Relaxed surfaces of Ba3AlO5 (Pnma)

Miller indices refer to the conventional cell with roughly a = 10.5 Å, b = 8.2 Å, c = 7.2 Å. A slab's termination, or an adsorbate's site, needn't be the most stable one. Unless it was free, the lattice is the bulk crystal's, which may come from another functional.

A (010) slab (8 Al, 24 Ba and 40 O atoms), relaxed in r2SCAN:
72
Lattice="7.3195 0 0 0 10.2812 0 0 0 31.8413" pbc="T T F"
Ba 6.371 1.797 8.04
Ba 4.608 6.938 8.04
O 5.95 4.56 8.305
O 5.029 9.701 8.305
O 0.144 0.073 9.744
O 1.015 2.561 9.744
Al 4.966 4.176 9.714
O 3.515 5.213 9.744
O 2.645 7.702 9.744
Al 6.013 9.317 9.714
Ba 2.949 0.344 9.809
O 4.62 2.431 9.789
Ba 0.71 5.485 9.809
O 6.359 7.571 9.789
O 5.825 4.509 11.245
O 5.154 9.649 11.245
Ba 6.526 1.782 11.663
Ba 4.454 6.923 11.663
Ba 2.899 3.402 11.987
Ba 0.761 8.542 11.988
O 2.255 0.658 12.376
O 1.405 5.798 12.376
O 7.19 0.059 13.868
Al 1.378 1.008 13.863
O 4.751 2.453 13.875
O 0.93 2.727 13.853
Ba 6.602 4.798 13.864
O 3.789 5.2 13.868
Al 2.282 6.149 13.863
O 6.228 7.594 13.875
O 2.73 7.867 13.853
Ba 4.377 9.939 13.864
O 2.231 0.678 15.362
O 1.429 5.818 15.362
Ba 2.886 3.391 15.728
Ba 0.774 8.531 15.728
Ba 6.546 1.75 16.114
Ba 4.434 6.891 16.114
O 5.891 4.463 16.479
O 5.088 9.603 16.479
Ba 2.943 0.343 17.977
O 4.589 2.414 17.988
O 1.091 2.687 17.966
Al 5.038 4.132 17.978
O 3.531 5.081 17.973
Ba 0.717 5.483 17.977
O 6.39 7.555 17.988
O 2.569 7.828 17.966
Al 5.941 9.273 17.978
O 0.129 10.222 17.973
O 5.914 4.483 19.466
O 5.065 9.624 19.466
Ba 6.559 1.739 19.854
Ba 4.42 6.88 19.854
Ba 2.866 3.359 20.178
Ba 0.794 8.499 20.178
O 2.165 0.632 20.597
O 1.495 5.773 20.597
Ba 6.609 4.797 22.032
Ba 4.37 9.937 22.032
Al 1.307 0.964 22.128
O 4.675 2.579 22.097
O 0.96 2.71 22.052
O 3.804 5.068 22.098
Al 2.353 6.105 22.128
O 6.305 7.72 22.097
O 2.7 7.851 22.052
O 7.175 10.209 22.098
O 2.29 0.58 23.536
O 1.369 5.721 23.536
Ba 2.711 3.344 23.802
Ba 0.949 8.484 23.802

A (111) slab (12 Al, 36 Ba and 60 O atoms), relaxed in r2SCAN with the first 40 atoms held:
108
Lattice="11.0026 0 0 4.8693 11.6434 0 0 0 29.9466" pbc="T T F"
O 9.312 6.753 12.258
Al 4.871 4.76 12.395
Al 11.001 6.883 12.726
O 6.56 4.891 12.863
Ba 14.094 7.576 12.989
O 5.795 8.268 13.086
Ba 12.372 10.951 13.144
O 11.296 8.557 13.24
O 6.501 10.995 13.638
O 3.869 5.07 13.833
Ba 8.593 9.024 13.759
Ba 10.636 1.215 14.003
O 11.544 5.819 14.014
O 14.813 10.091 14.032
Ba 9.001 4.636 14.072
O 7.775 1.895 14.174
Al 5.499 9.63 14.186
O 9.829 11.565 14.158
O 2.273 2.141 14.305
Ba 5.134 2.664 14.773
Ba 5.868 6.415 15.174
O 8.729 6.937 15.641
O 3.228 7.183 15.772
O 6.043 9.157 15.789
Al 10.373 11.091 15.761
O 10.461 3.259 15.932
Ba 2.002 4.443 15.874
Ba 11.369 7.863 15.943
O 12.061 10.631 15.914
O 7.133 4.009 16.113
Ba 2.41 0.054 16.188
O 9.371 9.727 16.309
O 10.709 0.522 16.707
Ba 14.502 9.771 16.802
O 5.208 0.81 16.86
Ba 7.911 1.502 16.958
O 4.442 4.188 17.083
Al 11.005 2.195 17.221
Al 6.131 4.318 17.551
O 1.691 2.326 17.689
Ba 7.976 9.979 8.322
O 5.288 10.96 8.274
O 10.733 7.122 8.403
O 10.52 10.64 8.45
Ba 1.42 1.862 8.508
Al 4.682 9.37 8.491
O 9.433 7.341 8.608
Ba 8.518 0.194 8.743
O 5.847 8.181 8.75
O 6.489 1.829 8.975
O 14.107 9.258 9.127
O 3.747 1.018 9.234
Ba 4.707 3.653 9.229
Al 5.431 0.476 9.341
O 9.987 2.364 9.315
O 2.042 4.161 9.337
Ba 13.563 6.631 9.314
O 7.245 4.646 9.918
Ba 9.977 4.929 9.867
Ba 10.631 9.086 10.44
O 8.037 9.677 10.829
O 5.978 0.031 11.017
Al 10.359 1.881 10.955
Ba 6.9 7.038 10.967
O 1.042 1.397 11.124
O 4.303 5.876 11.137
Ba 5.424 10.465 11.236
O 12.021 6.615 11.29
O 9.342 0.516 11.416
Ba 7.253 2.503 11.458
O 4.576 3.106 11.848
Ba 3.538 0.618 11.982
O 10.092 3.266 12.028
Ba 1.818 3.994 12.026
Ba 9.184 5.084 17.921
O 11.913 5.812 17.919
Ba 7.465 8.461 17.965
O 6.427 5.972 18.099
Ba 3.749 6.576 18.489
O 12.663 8.562 18.53
O 9.984 2.463 18.656
Ba 10.448 10.257 18.711
O 6.7 3.203 18.81
O 9.961 7.682 18.823
O 5.025 9.047 18.929
Ba 4.103 2.04 18.98
Al 11.646 7.198 18.992
O 7.834 11.045 19.117
Ba 5.24 11.636 19.506
O 3.757 4.433 20.03
Ba 12.028 4.149 20.08
Ba 8.442 2.447 20.633
O 8.961 4.917 20.61
O 12.018 6.714 20.631
Al 5.571 8.602 20.606
Ba 6.295 5.425 20.718
O 7.255 8.06 20.712
O 12.768 11.464 20.819
O 4.513 7.25 20.972
O 5.156 0.898 21.196
Ba 13.487 8.885 21.204
O 1.57 1.737 21.339
Ba 9.583 7.217 21.438
O 11.273 1.957 21.545
O 5.352 10.082 21.497
Al 11.19 11.352 21.456
Ba 7.896 10.743 21.624
O 10.584 9.762 21.672

A (011) slab (8 Al, 24 Ba and 40 O atoms), relaxed in r2SCAN:
72
Lattice="10.2812 0 0 0 11.0026 0 0 0 25.6586" pbc="T T F"
O 3.011 3.64 7.984
O 2.13 9.142 7.984
Ba 3.273 0.831 8.109
Ba 1.868 6.333 8.109
Ba 5.458 4.129 8.437
Ba 9.964 9.63 8.437
O 0.694 0.988 8.824
O 0.097 4.542 8.76
O 4.447 6.49 8.824
O 5.044 10.043 8.76
O 5.86 1.757 9.325
O 9.562 7.258 9.325
O 7.533 5.145 9.42
O 7.889 10.647 9.42
Ba 8.705 2.393 9.513
Ba 6.717 7.895 9.513
Al 6.167 0.05 9.655
Al 9.255 5.551 9.655
Al 1.03 0.61 10.499
Al 4.11 6.112 10.499
Ba 1.756 3.705 10.562
Ba 3.384 9.207 10.562
O 2.756 0.892 10.76
O 2.385 6.394 10.76
O 4.492 4.437 10.873
O 0.648 9.939 10.873
O 9.548 5.08 11.369
O 5.874 10.581 11.369
O 0.082 1.686 11.529
O 5.059 7.188 11.529
Ba 4.829 1.968 12.011
Ba 0.312 7.469 12.011
Ba 6.936 5.161 12.089
Ba 8.486 10.663 12.089
O 7.609 2.314 12.192
O 7.813 7.816 12.192
O 2.47 3.186 13.465
O 2.671 8.687 13.465
Ba 1.796 0.34 13.57
Ba 9.97 3.534 13.648
Ba 3.344 5.841 13.57
Ba 5.452 9.035 13.648
O 5.221 3.815 14.13
O 10.201 9.316 14.13
O 4.408 0.421 14.289
O 0.733 5.922 14.289
O 9.633 1.064 14.785
O 5.789 6.565 14.785
O 7.896 4.608 14.896
O 7.526 10.109 14.896
Ba 6.897 1.796 15.095
Ba 8.525 7.297 15.095
Al 6.17 4.891 15.159
Al 9.251 10.392 15.159
Al 1.026 5.452 16.003
Al 4.114 10.953 16.003
Ba 3.564 3.108 16.147
Ba 1.576 8.61 16.147
O 2.392 0.356 16.238
O 2.748 5.857 16.238
O 0.719 3.745 16.334
O 4.422 9.246 16.334
O 5.835 4.513 16.834
O 9.587 10.014 16.834
O 5.238 0.96 16.899
O 10.184 6.461 16.899
Ba 0.317 1.372 17.222
Ba 4.824 6.874 17.222
Ba 8.413 4.67 17.549
Ba 7.009 10.171 17.549
O 8.151 1.86 17.673
O 7.271 7.362 17.673

A (201) slab (12 Al, 36 Ba and 60 O atoms, net moment 2 μB), relaxed in r2SCAN:
108
Lattice="8.2148 0 0 0 17.8886 0 0 0 31.12" pbc="T T F"
O 2.054 0.537 8.241
O 6.161 12.262 9.514
Ba 4.172 17.357 9.536
Ba 8.15 17.357 9.536
O 2.054 15.304 9.739
O 6.161 15.469 9.827
Ba 2.054 2.484 10.083
Ba 0.194 13.513 10.429
Ba 3.913 13.513 10.429
O 4.578 1.98 10.584
O 7.744 1.98 10.584
Al 6.161 11.185 10.943
O 2.054 17.817 11.114
O 2.054 4.768 11.196
O 4.692 10.318 11.241
O 7.63 10.318 11.241
Al 6.161 1.617 11.254
Ba 2.054 9.559 11.308
Al 2.054 16.051 11.34
O 6.161 17.709 11.404
Ba 6.161 7.961 11.49
O 0.562 7.262 11.774
O 3.546 7.262 11.774
O 2.054 12.52 11.918
O 6.161 12.706 11.914
Al 2.054 6.373 11.97
O 0.528 15.654 12.099
O 3.579 15.654 12.099
Ba 4.271 4.238 12.573
Ba 8.051 4.238 12.573
Ba 6.161 15.316 12.799
O 6.161 2.282 12.916
O 2.054 2.605 12.954
Ba 0.201 0.39 13.185
Ba 3.907 0.39 13.185
O 6.161 5.995 13.412
O 2.054 5.817 13.704
Ba 4.261 11.448 13.719
Ba 8.061 11.448 13.719
O 6.161 9.292 13.806
O 2.054 9.539 13.883
Ba 2.054 14.387 14.121
Ba 0.185 7.567 14.498
Ba 3.922 7.567 14.498
O 6.161 17.239 14.729
O 4.66 14.081 14.812
O 7.662 14.081 14.812
O 2.054 17.018 14.9
Al 6.161 5.407 15.097
O 4.678 4.5 15.349
O 7.644 4.5 15.349
O 2.054 11.955 15.406
Ba 2.054 3.783 15.508
Al 2.054 10.197 15.537
Ba 6.161 2.127 15.611
Al 6.161 13.601 15.581
O 6.161 11.843 15.713
O 0.571 1.41 15.77
O 3.537 1.41 15.77
Al 2.054 0.502 16.022
O 6.161 6.78 16.219
O 0.553 9.717 16.307
O 3.554 9.717 16.307
O 2.054 6.561 16.392
Ba 4.293 16.231 16.62
Ba 8.029 16.231 16.62
Ba 6.161 9.411 16.999
O 6.161 14.26 17.235
O 2.054 14.509 17.312
O 6.161 0.093 17.415
Ba 0.154 12.35 17.4
Ba 3.954 12.35 17.4
O 2.054 17.803 17.708
Ba 4.308 5.52 17.935
Ba 8.014 5.52 17.935
O 6.161 3.304 18.165
O 2.054 3.628 18.203
Ba 2.054 8.481 18.319
Ba 0.164 1.671 18.546
Ba 3.943 1.671 18.546
O 4.636 8.144 19.021
O 7.687 8.144 19.021
Al 6.161 17.425 19.148
O 2.054 11.091 19.206
O 6.161 11.278 19.199
O 4.669 16.537 19.344
O 7.653 16.537 19.344
Ba 2.054 15.837 19.629
O 2.054 6.089 19.716
Al 6.161 7.746 19.78
Ba 6.161 14.238 19.809
O 6.161 1.142 19.922
Al 2.054 4.293 19.865
O 0.585 13.48 19.876
O 3.522 13.48 19.876
O 6.161 5.981 20.006
Al 2.054 12.614 20.175
O 0.471 3.929 20.535
O 3.637 3.929 20.535
Ba 4.302 10.284 20.689
Ba 8.02 10.284 20.689
Ba 6.161 3.425 21.036
O 2.054 8.32 21.298
O 6.161 8.494 21.38
Ba 0.064 6.438 21.585
Ba 4.043 6.438 21.585
O 2.054 11.538 21.604
O 6.161 5.37 22.882
